Relaxed structures from a DFT study of Si on C's site near the interface of SiO2 on the polar faces of 4H-SiC

They can include metastable forms and reference structures, such as a clean host or a free molecule. Learned potentials proposed many of the starting structures, and made any amorphous part.

A periodic cell (C90H8O63Si121, charge -2), relaxed in r2SCAN:
282
Lattice="11.0972 0 0 -0.4268 11.089 0 -0.8096 0.6209 25.9901" pbc="T T T"
Si 3.16 7.593 0.425
C 4.087 4.551 0.517
C 4.958 1.633 0.648
C 7.982 1.083 0.735
C 6.236 6.879 0.656
C 8.278 9.068 0.696
C 2.324 10.644 0.731
C 10.862 0.137 0.764
C 1.893 2.418 0.779
C 10.011 3.067 0.783
C 7.048 3.914 0.769
C 0.942 5.261 0.78
C 9.222 6.081 0.815
C 0.119 8.327 0.828
C 5.364 9.877 0.801
Si 3.655 2.865 1.258
Si 5.749 5.147 1.284
Si 2.732 5.629 1.264
Si 7.901 7.341 1.339
Si 7.069 10.373 1.291
Si 1.458 0.714 1.389
Si 6.606 2.201 1.354
Si 0.584 3.56 1.418
Si 8.75 4.338 1.385
Si 5.061 8.143 1.395
Si 1.775 8.971 1.391
Si 9.954 9.541 1.397
Si 4.054 11.057 1.364
Si 9.651 1.388 1.503
Si -0.207 6.602 1.461
C 6.601 2.161 3.236
C 3.627 2.892 3.186
C 5.74 5.123 3.19
C 2.763 5.819 3.181
C 7.893 7.329 3.232
C 7.05 10.323 3.209
C 4.044 11.043 3.244
C 1.476 0.675 3.272
C 9.607 1.403 3.338
C 0.621 3.616 3.287
C 8.745 4.365 3.261
C -0.213 6.585 3.306
C 4.919 8.085 3.26
C 1.897 8.831 3.266
C 10.001 9.543 3.279
Si 5.319 3.391 3.842
Si 4.465 6.345 3.828
Si 6.183 0.433 3.867
Si 3.19 1.173 3.874
Si 0.212 1.9 3.925
Si 8.302 2.637 3.897
Si 2.341 4.107 3.862
Si 10.452 4.85 3.905
Si 7.447 5.601 3.855
Si 1.506 7.074 3.862
Si 9.592 7.815 3.898
Si 6.619 8.584 3.862
Si 3.619 9.312 3.87
Si 0.618 10.043 3.912
Si 8.727 10.771 3.914
C 4.458 6.328 5.739
C 6.169 0.406 5.763
C 3.184 1.153 5.777
C 0.2 1.884 5.807
C 8.297 2.624 5.779
C 5.313 3.368 5.751
C 2.343 4.101 5.764
C 10.442 4.84 5.784
C 7.444 5.588 5.751
C 1.496 7.061 5.758
C 9.587 7.799 5.783
C 6.603 8.554 5.76
C 3.61 9.288 5.766
C 0.617 10.022 5.8
C 8.725 10.749 5.796
Si 1.482 0.66 6.421
Si 9.577 1.389 6.4
Si 6.587 2.129 6.387
Si 3.616 2.875 6.401
Si 0.638 3.617 6.399
Si 8.725 4.353 6.381
Si 5.734 5.1 6.369
Si 2.763 5.831 6.391
Si -0.213 6.569 6.383
Si 7.87 7.317 6.378
Si 4.889 8.056 6.379
Si 1.911 8.788 6.398
Si 10.008 9.525 6.414
Si 7.016 10.273 6.41
Si 4.038 11.01 6.4
C 1.478 0.672 8.312
C 9.575 1.395 8.276
C 6.581 2.128 8.276
C 3.616 2.886 8.305
C 0.641 3.628 8.278
C 8.729 4.358 8.264
C 5.729 5.112 8.258
C 2.76 5.84 8.294
C -0.213 6.584 8.264
C 7.865 7.33 8.258
C 4.888 8.064 8.279
C 1.908 8.796 8.293
C 10.009 9.538 8.299
C 7.014 10.281 8.304
C 4.035 11.021 8.301
Si 9.163 6.112 8.846
Si 7.873 0.92 8.929
Si 1.91 2.404 8.938
Si 10.036 3.111 8.869
Si 6.993 3.86 8.854
Si 4.036 4.611 8.931
Si 1.053 5.349 8.921
Si 6.164 6.833 8.902
Si 3.189 7.566 8.926
Si 0.198 8.305 8.914
Si 8.295 9.048 8.917
Si 5.309 9.785 8.931
Si 2.331 10.525 8.927
Si -0.666 11.269 8.923
Si 4.883 1.651 8.953
C 10.045 3.108 10.732
C 6.985 3.86 10.71
C 9.159 6.125 10.699
C 7.876 0.933 10.845
C 1.908 2.42 10.846
C 4.037 4.62 10.84
C 1.05 5.352 10.836
C 6.165 6.837 10.803
C 3.189 7.577 10.836
C 0.192 8.305 10.804
C 8.294 9.055 10.811
C 5.307 9.791 10.839
C 2.324 10.533 10.819
C -0.67 11.281 10.814
C 4.88 1.656 10.881
Si 8.729 4.363 11.135
Si 1.468 0.684 11.422
Si 5.769 5.097 11.411
Si -0.264 6.569 11.413
Si 7.881 7.307 11.406
Si 1.892 8.806 11.428
Si 10.01 9.549 11.409
Si 7.019 10.286 11.45
Si 9.589 1.435 11.469
Si 6.599 2.175 11.468
Si 3.603 2.908 11.509
Si 0.597 3.626 11.473
Si 2.762 5.85 11.467
Si 4.898 8.064 11.474
Si 4.018 11.004 11.484
C 8.728 4.336 12.864
C 1.47 0.673 13.283
C 5.806 5.078 13.297
C -0.295 6.534 13.315
C 7.891 7.271 13.304
C 1.867 8.793 13.306
C 10.007 9.56 13.284
C 7.013 10.277 13.341
C 9.576 1.453 13.448
C 6.61 2.175 13.407
C 0.555 3.625 13.426
C 2.771 5.856 13.38
C 4.906 8.052 13.423
C 4.011 10.977 13.41
C 3.572 2.918 13.477
Si 7.626 5.441 13.835
Si 8.346 2.87 13.924
Si 10.191 4.795 13.883
Si 4.541 6.296 13.935
Si 1.407 7.07 13.909
Si 9.588 7.815 13.854
Si 0.608 10.042 13.896
Si 8.72 10.781 13.941
Si 6.161 0.422 13.966
Si 3.157 1.145 13.966
Si 0.216 1.874 13.994
Si 5.336 3.409 13.971
Si 6.648 8.524 13.968
Si 3.544 9.215 14.034
Si 2.236 4.189 14.052
C 8.713 4.403 15.187
H 1.242 7.145 15.355
O 9.525 7.945 15.494
O 0.66 10.21 15.549
O 6.036 0.393 15.586
O 2.954 1.027 15.603
O 5.478 3.614 15.615
O 4.756 6.159 15.577
O 6.964 8.563 15.609
O 8.719 10.519 15.58
O 0.416 1.66 15.667
O 1.991 4.455 15.681
O 3.297 8.941 15.659
Si 8.464 9.004 16.126
Si 1.524 0.549 16.216
H 8.696 4.447 16.273
Si 5.158 4.906 16.531
Si 6.191 0.729 17.136
H 10.367 1.714 17.071
Si 2.373 5.118 17.111
O 2.394 6.735 17.114
Si 3.032 8.231 17.101
O 7.419 1.764 17.302
O 3.858 4.573 17.442
O 4.857 1.458 17.712
O 6.246 5.261 17.672
O 8.703 8.941 17.699
O 4.494 8.152 17.773
O 1.222 11.513 17.82
O 9.985 1.515 17.94
O 6.029 10.396 17.887
O 2.05 9.093 18.063
O 1.472 4.567 18.341
Si 8.574 2.133 18.367
O 8.687 3.754 18.518
Si 5.519 9.043 18.625
O 8.896 6.456 18.702
Si 8.319 7.959 18.912
Si 1.432 10.321 18.919
O 6.71 8.025 19.021
Si 4.507 2.192 19.113
O 2.935 2.54 19.224
Si 5.834 5.018 19.26
O 5.419 3.467 19.427
Si 8.655 5.05 19.489
Si 1.843 3.646 19.637
O -0.023 10.035 19.551
H 4.796 5.924 19.739
O 8.113 1.434 19.753
O 4.775 9.51 19.966
O 7.181 5.195 20.145
O 4.918 1.126 20.244
O 0.467 2.968 20.163
O 8.947 8.594 20.239
O 2.438 10.639 20.177
O 9.753 4.844 20.649
Si 10.017 9.693 20.726
Si 4.005 10.74 20.656
O 2.449 4.514 20.89
Si 8.611 1.151 21.26
Si -0.561 3.569 21.283
O 9.2 10.975 21.273
O 0.996 6.536 21.572
O 9.469 2.452 21.712
O -0.262 8.973 21.903
O 7.293 0.936 22.182
Si 1.636 5.152 22.151
O 4.504 10.663 22.188
O 0.386 4.139 22.483
Si 0.261 7.606 22.548
Si 5.586 11.51 23.067
O 10.101 6.826 23.225
O 2.487 5.436 23.495
O 1.47 8.062 23.494
O 5.159 1.535 23.828
O 4.21 8.471 23.99
O 8.918 4.498 24.091
O 2.467 10.369 24.111
O 4.235 3.753 24.226
O 9.782 2.066 24.317
O 4.968 6.11 24.285
O 6.803 8.252 24.264
Si 2.649 8.777 24.304
O 8.729 10.427 24.313
O 6.175 10.646 24.277
O 0.014 11.273 24.318
O 2.569 1.758 24.396
Si 9.678 5.909 24.489
Si 3.653 5.184 24.623
Si 4.079 2.26 24.768
Si 5.378 7.607 24.765
Si 7.356 9.703 24.836
Si 1.517 11.427 24.876
Si 9.652 11.664 24.899
Si 8.816 3.159 25.051
O 7.451 2.186 25.308
O -0.008 5.734 25.31
O 8.621 6.783 25.354
H 1.004 3.057 25.675
H 6.271 4.514 25.665
H -0.678 8.909 25.722
H 4.517 10.477 25.701

A periodic cell (C90H8O63Si121, charge +2), relaxed in r2SCAN:
282
Lattice="11.0972 0 0 -0.4268 11.089 0 -0.8096 0.6209 25.9901" pbc="T T T"
C 4.052 4.721 0.51
C 4.958 1.697 0.642
C 8.001 1.094 0.724
C 7.056 3.963 0.746
C 1.008 5.384 0.742
C 9.225 6.143 0.74
C 6.124 6.918 0.745
C 8.303 9.078 0.704
C 2.409 10.575 0.738
C 10.87 0.159 0.797
C 1.91 2.423 0.774
C 10.057 3.109 0.787
C 0.299 8.367 0.809
C 5.318 9.86 0.819
Si 6.632 2.24 1.331
Si 3.64 2.944 1.266
Si 5.75 5.174 1.311
Si 2.764 5.832 1.319
Si 7.872 7.373 1.345
Si 7.071 10.374 1.307
Si 1.494 0.696 1.399
Si 0.637 3.624 1.411
Si 8.769 4.387 1.362
Si -0.201 6.655 1.437
Si 10.018 9.545 1.41
Si 4.089 11.116 1.398
Si 9.654 1.43 1.521
Si 4.924 8.159 1.453
Si 2.012 8.85 1.464
C 6.628 2.197 3.22
C 3.646 2.942 3.177
C 8.765 4.41 3.238
C 5.749 5.15 3.201
C 2.781 5.886 3.191
C 7.905 7.358 3.224
C 7.065 10.356 3.207
C 1.504 0.701 3.263
C 9.63 1.436 3.34
C 0.65 3.659 3.272
C -0.192 6.626 3.282
C 4.901 8.117 3.284
C 1.959 8.852 3.3
C 10.032 9.559 3.271
C 4.067 11.084 3.262
Si 6.206 0.481 3.885
Si 3.216 1.22 3.889
Si 0.237 1.937 3.938
Si 8.325 2.685 3.898
Si 5.341 3.424 3.862
Si 2.365 4.148 3.871
Si 10.467 4.891 3.903
Si 7.466 5.634 3.864
Si 4.489 6.373 3.883
Si 1.515 7.115 3.906
Si 9.605 7.843 3.91
Si 6.639 8.614 3.871
Si 3.649 9.366 3.94
Si 0.643 10.072 3.917
Si 8.756 10.797 3.922
C 7.464 5.63 5.747
C 6.196 0.455 5.765
C 3.207 1.207 5.776
C 0.226 1.932 5.8
C 8.32 2.671 5.77
C 5.337 3.413 5.752
C 2.366 4.157 5.758
C 10.464 4.887 5.772
C 4.479 6.375 5.759
C 1.514 7.107 5.775
C 9.607 7.841 5.779
C 6.618 8.599 5.753
C 3.636 9.344 5.802
C 0.644 10.065 5.792
C 8.749 10.79 5.788
Si 1.503 0.705 6.432
Si 9.6 1.432 6.405
Si 6.611 2.174 6.401
Si 3.639 2.924 6.418
Si 0.657 3.662 6.407
Si 8.748 4.395 6.392
Si 5.756 5.139 6.39
Si 2.784 5.875 6.42
Si -0.199 6.61 6.402
Si 7.889 7.356 6.389
Si 4.913 8.1 6.411
Si 1.929 8.834 6.428
Si 10.03 9.565 6.425
Si 7.04 10.314 6.422
Si 4.064 11.067 6.428
C 1.495 0.699 8.306
C 9.594 1.42 8.267
C 6.6 2.155 8.273
C 3.632 2.914 8.302
C 0.659 3.656 8.272
C 8.747 4.384 8.258
C 5.746 5.137 8.26
C 2.776 5.868 8.3
C -0.197 6.608 8.264
C 7.879 7.357 8.252
C 4.906 8.09 8.288
C 1.923 8.824 8.3
C 10.028 9.562 8.295
C 7.032 10.308 8.3
C 4.054 11.052 8.307
Si 7.891 0.945 8.94
Si 1.926 2.429 8.949
Si 10.053 3.133 8.874
Si 7.01 3.883 8.864
Si 4.051 4.635 8.946
Si 1.068 5.372 8.938
Si 9.177 6.137 8.852
Si 6.182 6.854 8.917
Si 3.205 7.591 8.945
Si 0.211 8.327 8.928
Si 8.312 9.07 8.926
Si 5.326 9.81 8.949
Si 2.347 10.551 8.941
Si -0.65 11.293 8.931
Si 4.902 1.68 8.968
C 10.06 3.113 10.728
C 6.994 3.866 10.709
C 9.172 6.134 10.693
C 7.888 0.941 10.841
C 1.917 2.429 10.844
C 4.049 4.629 10.844
C 1.062 5.361 10.836
C 6.176 6.846 10.804
C 3.202 7.585 10.839
C 0.201 8.313 10.807
C 8.306 9.061 10.81
C 5.32 9.801 10.842
C 2.335 10.543 10.817
C -0.66 11.294 10.814
C 4.891 1.67 10.885
Si 8.741 4.371 11.133
Si 1.48 0.694 11.43
Si 5.781 5.109 11.421
Si -0.249 6.577 11.422
Si 7.892 7.314 11.412
Si 1.904 8.817 11.439
Si 10.021 9.561 11.419
Si 9.595 1.443 11.48
Si 6.616 2.179 11.48
Si 3.61 2.919 11.523
Si 0.611 3.639 11.479
Si 2.773 5.861 11.482
Si 4.909 8.075 11.488
Si 7.032 10.294 11.46
Si 4.029 11.014 11.498
C 8.742 4.347 12.854
C 1.48 0.689 13.28
C 5.82 5.089 13.299
C -0.282 6.543 13.315
C 7.905 7.279 13.299
C 1.878 8.806 13.305
C 10.019 9.569 13.284
C 7.027 10.284 13.339
C 6.623 2.18 13.412
C 0.566 3.635 13.422
C 2.784 5.867 13.385
C 4.918 8.06 13.423
C 4.018 10.986 13.407
C 9.586 1.46 13.454
C 3.586 2.931 13.473
Si 7.641 5.448 13.829
Si 8.359 2.888 13.914
Si 10.2 4.803 13.879
Si 1.421 7.084 13.917
Si 9.6 7.823 13.864
Si 0.621 10.055 13.899
Si 6.169 0.421 13.972
Si 3.168 1.157 13.973
Si 0.228 1.885 14.011
Si 5.348 3.416 13.987
Si 4.554 6.304 13.954
Si 6.66 8.531 13.973
Si 3.553 9.22 14.049
Si 8.731 10.783 13.957
Si 2.245 4.198 14.06
C 8.725 4.419 15.179
H 1.247 7.165 15.36
O 9.539 7.947 15.493
O 0.674 10.222 15.543
O 2.966 1.041 15.603
O 5.494 3.614 15.62
O 4.775 6.157 15.584
O 6.974 8.553 15.603
O 8.724 10.511 15.589
O 5.61 11.442 15.581
O 0.431 1.67 15.671
O 1.972 4.455 15.675
O 3.301 8.919 15.659
Si 8.469 8.993 16.138
Si 1.539 0.556 16.223
H 8.707 4.46 16.265
Si 5.157 4.899 16.547
Si 6.21 0.65 17.14
H 10.386 1.683 17.096
Si 2.361 5.096 17.119
O 2.374 6.71 17.11
Si 3.019 8.203 17.103
O 7.427 1.698 17.285
O 3.848 4.55 17.431
O 6.238 5.238 17.694
O 8.695 8.885 17.707
O 4.875 1.337 17.752
O 4.473 8.113 17.786
O 1.232 11.503 17.819
O 9.99 1.446 17.948
O 6.071 10.312 17.866
O 2.028 9.068 18.048
O 1.473 4.518 18.349
Si 8.573 2.064 18.356
O 8.669 3.681 18.509
Si 5.523 8.985 18.623
O 8.888 6.378 18.699
Si 8.3 7.876 18.896
Si 1.421 10.297 18.9
O 6.694 7.947 19.024
Si 4.508 2.119 19.118
O 2.927 2.442 19.154
Si 5.816 4.961 19.274
O 5.41 3.403 19.407
Si 8.631 4.974 19.481
O -0.056 10.034 19.506
Si 1.841 3.532 19.593
O 8.111 1.349 19.744
H 4.773 5.851 19.772
O 4.797 9.489 19.968
O 0.451 2.873 20.124
O 7.168 5.124 20.159
O 8.936 8.511 20.226
O 2.417 10.573 20.185
O 4.877 1.097 20.316
O 9.719 4.737 20.654
Si 9.998 9.629 20.657
Si 3.985 10.684 20.655
O 2.49 4.31 20.899
Si 8.598 1.06 21.242
Si -0.583 3.457 21.24
O 9.176 10.867 21.31
O 0.987 6.324 21.374
O 9.472 2.336 21.738
O -0.212 8.865 21.785
Si 1.618 4.986 22.075
O 7.277 0.876 22.192
O 4.483 10.578 22.215
Si 0.325 7.454 22.299
O 0.367 4.005 22.46
Si 5.526 11.523 23.027
O -0.893 6.694 23.101
O 1.687 7.904 23.104
O 2.385 5.341 23.473
O 5.072 1.582 23.752
O 2.399 10.455 23.931
O 8.956 4.506 24.112
H -0.955 8.677 24.059
O 4.818 6.257 24.212
Si 2.217 8.868 24.243
O 4.246 3.834 24.304
O 6.528 8.358 24.331
O 8.609 10.521 24.337
O 2.498 1.821 24.441
O 9.951 2.097 24.359
Si 9.711 5.933 24.425
O 6.069 10.765 24.355
Si 3.574 5.255 24.567
O -0.038 10.968 24.555
Si 4.06 2.319 24.741
O 3.705 8.457 24.713
Si 5.149 7.678 24.894
Si 7.224 9.773 24.854
Si 1.579 11.452 24.892
Si 9.983 0.605 24.959
Si 8.903 3.174 25.049
Si -0.015 9.148 25.051
O 7.57 2.143 25.305
O 0.026 5.852 25.298
O 8.645 6.851 25.275
H 6.257 4.574 25.639
H 1.018 3.075 25.672
H 4.47 10.473 25.72

A periodic cell (C90H8O63Si121, charge -1, net moment 1 μB), relaxed in r2SCAN:
282
Lattice="11.0972 0 0 -0.4268 11.089 0 -0.8096 0.6209 25.9901" pbc="T T T"
Si 3.158 7.588 0.422
C 4.085 4.546 0.521
C 7.981 1.075 0.734
C 4.956 1.628 0.652
C 6.233 6.874 0.659
C 8.276 9.063 0.697
C 2.322 10.638 0.734
C 10.86 0.133 0.766
C 1.889 2.412 0.781
C 10.009 3.06 0.787
C 7.048 3.908 0.771
C 0.94 5.257 0.779
C 9.222 6.076 0.816
C 0.117 8.322 0.828
C 5.361 9.871 0.803
Si 3.65 2.86 1.256
Si 5.75 5.143 1.28
Si 2.728 5.626 1.262
Si 7.9 7.335 1.338
Si 7.066 10.367 1.286
Si 1.458 0.707 1.387
Si 6.607 2.194 1.352
Si 0.582 3.558 1.416
Si 8.749 4.334 1.387
Si 5.057 8.137 1.393
Si 1.774 8.964 1.391
Si 9.953 9.535 1.395
Si 4.052 11.051 1.365
Si 9.646 1.383 1.503
Si -0.208 6.597 1.46
C 6.602 2.16 3.237
C 3.627 2.892 3.185
C 5.74 5.122 3.189
C 2.762 5.818 3.181
C 7.893 7.328 3.232
C 7.049 10.323 3.208
C 4.043 11.041 3.246
C 1.475 0.675 3.272
C 9.607 1.4 3.339
C 0.621 3.614 3.288
C 8.745 4.365 3.264
C -0.212 6.583 3.307
C 4.918 8.084 3.261
C 1.897 8.831 3.267
C 10.001 9.541 3.278
Si 5.319 3.392 3.842
Si 4.466 6.345 3.829
Si 6.182 0.435 3.866
Si 3.191 1.174 3.873
Si 0.212 1.9 3.928
Si 8.303 2.639 3.896
Si 2.342 4.109 3.861
Si 10.452 4.851 3.905
Si 7.448 5.602 3.854
Si 1.506 7.076 3.861
Si 9.592 7.815 3.898
Si 6.619 8.584 3.862
Si 3.619 9.313 3.87
Si 0.617 10.043 3.911
Si 8.729 10.769 3.914
C 4.461 6.337 5.739
C 6.172 0.415 5.763
C 3.187 1.163 5.776
C 0.202 1.893 5.808
C 8.3 2.632 5.779
C 5.316 3.378 5.751
C 2.345 4.111 5.763
C 10.445 4.848 5.784
C 7.446 5.596 5.751
C 1.499 7.07 5.759
C 9.59 7.807 5.783
C 6.605 8.564 5.759
C 3.613 9.298 5.768
C 0.619 10.031 5.8
C 8.727 10.757 5.796
Si 1.484 0.668 6.421
Si 9.58 1.396 6.399
Si 6.589 2.137 6.386
Si 3.618 2.884 6.401
Si 0.64 3.624 6.398
Si 8.728 4.361 6.382
Si 5.735 5.108 6.368
Si 2.767 5.84 6.392
Si -0.211 6.577 6.382
Si 7.872 7.325 6.377
Si 4.891 8.064 6.378
Si 1.912 8.797 6.399
Si 10.01 9.532 6.414
Si 7.019 10.28 6.409
Si 4.04 11.02 6.4
C 1.479 0.675 8.31
C 9.576 1.396 8.274
C 6.582 2.13 8.273
C 3.616 2.887 8.303
C 0.642 3.63 8.277
C 8.73 4.36 8.264
C 5.729 5.114 8.256
C 2.761 5.843 8.293
C -0.212 6.585 8.262
C 7.865 7.333 8.255
C 4.888 8.066 8.277
C 1.908 8.799 8.293
C 10.01 9.539 8.3
C 7.015 10.283 8.302
C 4.036 11.023 8.3
Si 9.163 6.115 8.842
Si 7.873 0.922 8.927
Si 1.91 2.405 8.938
Si 10.037 3.111 8.866
Si 6.992 3.861 8.851
Si 4.035 4.612 8.93
Si 1.053 5.35 8.921
Si 6.164 6.834 8.9
Si 3.19 7.568 8.925
Si 0.198 8.305 8.913
Si 8.296 9.049 8.916
Si 5.309 9.786 8.931
Si 2.331 10.526 8.926
Si -0.665 11.271 8.922
Si 4.884 1.654 8.952
C 10.045 3.102 10.729
C 6.982 3.855 10.706
C 9.159 6.123 10.694
C 7.875 0.929 10.841
C 1.905 2.416 10.846
C 4.035 4.616 10.839
C 1.048 5.348 10.834
C 6.163 6.834 10.801
C 3.188 7.573 10.835
C 0.189 8.301 10.805
C 8.292 9.05 10.812
C 5.306 9.788 10.837
C 2.323 10.53 10.816
C -0.672 11.279 10.815
C 4.878 1.655 10.882
Si 8.727 4.36 11.125
Si 1.467 0.681 11.422
Si 5.767 5.097 11.408
Si -0.262 6.566 11.412
Si 7.878 7.303 11.403
Si 1.891 8.804 11.429
Si 10.008 9.547 11.41
Si 7.017 10.283 11.45
Si 9.584 1.431 11.467
Si 6.601 2.17 11.466
Si 3.598 2.906 11.511
Si 0.598 3.626 11.47
Si 2.76 5.848 11.468
Si 4.896 8.063 11.474
Si 4.017 11.002 11.486
C 8.729 4.339 12.851
C 1.469 0.678 13.28
C 5.807 5.081 13.292
C -0.294 6.535 13.315
C 7.892 7.271 13.301
C 1.867 8.797 13.304
C 10.007 9.56 13.283
C 7.013 10.279 13.339
C 9.575 1.454 13.448
C 6.611 2.176 13.405
C 0.555 3.627 13.424
C 2.772 5.859 13.378
C 4.907 8.055 13.42
C 4.01 10.98 13.408
C 3.574 2.922 13.476
Si 7.627 5.44 13.824
Si 8.347 2.878 13.909
Si 10.188 4.795 13.874
Si 4.542 6.299 13.938
Si 1.409 7.074 13.909
Si 9.587 7.816 13.86
Si 0.608 10.046 13.897
Si 8.719 10.78 13.943
Si 6.16 0.423 13.967
Si 3.156 1.148 13.969
Si 0.216 1.876 14.001
Si 5.337 3.412 13.977
Si 6.648 8.526 13.969
Si 3.543 9.217 14.038
Si 2.236 4.193 14.055
C 8.712 4.408 15.175
H 1.242 7.153 15.355
O 9.524 7.947 15.494
O 0.659 10.215 15.547
O 6.039 0.397 15.584
O 2.952 1.03 15.603
O 5.486 3.62 15.615
O 4.765 6.163 15.573
O 6.965 8.562 15.606
O 8.718 10.52 15.579
O 0.418 1.665 15.667
O 1.976 4.466 15.676
O 3.296 8.942 15.656
Si 8.463 9.005 16.131
Si 1.524 0.552 16.222
H 8.695 4.45 16.261
Si 5.158 4.911 16.535
Si 6.197 0.726 17.138
H 10.373 1.725 17.088
Si 2.367 5.122 17.112
O 2.394 6.738 17.107
Si 3.031 8.234 17.104
O 7.424 1.763 17.296
O 3.852 4.571 17.43
O 4.861 1.447 17.716
O 6.245 5.269 17.672
O 8.704 8.941 17.701
O 1.648 0.426 17.822
O 4.494 8.155 17.77
O 9.985 1.51 17.95
O 6.041 10.389 17.876
O 2.048 9.097 18.06
O 1.47 4.57 18.342
Si 8.572 2.134 18.37
O 8.687 3.755 18.51
Si 5.523 9.042 18.623
O 8.899 6.454 18.697
Si 8.32 7.955 18.914
Si 1.43 10.322 18.922
O 6.71 8.021 19.02
Si 4.509 2.192 19.113
O 2.938 2.544 19.216
Si 5.838 5.018 19.262
O 5.427 3.465 19.413
Si 8.659 5.049 19.485
Si 1.845 3.645 19.637
O -0.025 10.034 19.553
H 4.795 5.919 19.743
O 8.105 1.439 19.756
O 4.779 9.519 19.96
O 7.186 5.195 20.144
O 0.471 2.963 20.165
O 8.947 8.589 20.24
O 2.438 10.638 20.178
O 4.914 1.132 20.253
O 9.757 4.84 20.645
Si 10.014 9.692 20.726
Si 4.005 10.742 20.655
O 2.45 4.513 20.892
Si 8.609 1.152 21.26
Si -0.56 3.565 21.281
O 9.195 10.973 21.272
O 0.996 6.536 21.574
O 9.47 2.45 21.714
O -0.265 8.974 21.907
Si 1.634 5.15 22.149
O 7.294 0.934 22.188
O 4.502 10.658 22.189
O 0.383 4.139 22.484
Si 0.256 7.605 22.545
Si 5.586 11.504 23.065
O 10.099 6.821 23.226
O 2.484 5.432 23.498
O 1.462 8.058 23.5
O 5.16 1.524 23.837
O 4.209 8.463 23.989
O 8.908 4.494 24.1
O 2.47 10.363 24.119
O 4.237 3.746 24.233
O 9.787 2.063 24.321
O 4.967 6.103 24.295
O 6.804 8.243 24.27
Si 2.648 8.77 24.297
O 8.729 10.421 24.319
O 6.172 10.637 24.279
O 0.014 11.264 24.323
O 2.567 1.754 24.404
Si 9.677 5.904 24.487
Si 3.651 5.177 24.619
Si 4.079 2.252 24.767
Si 5.377 7.601 24.763
Si 7.354 9.697 24.834
Si 1.516 11.421 24.875
Si 9.651 11.658 24.897
Si 8.817 3.152 25.05
O 7.455 2.173 25.313
O -0.011 5.722 25.312
O 8.624 6.779 25.359
H 0.999 3.049 25.678
H 6.27 4.508 25.666
H -0.678 8.904 25.723
H 4.514 10.471 25.702
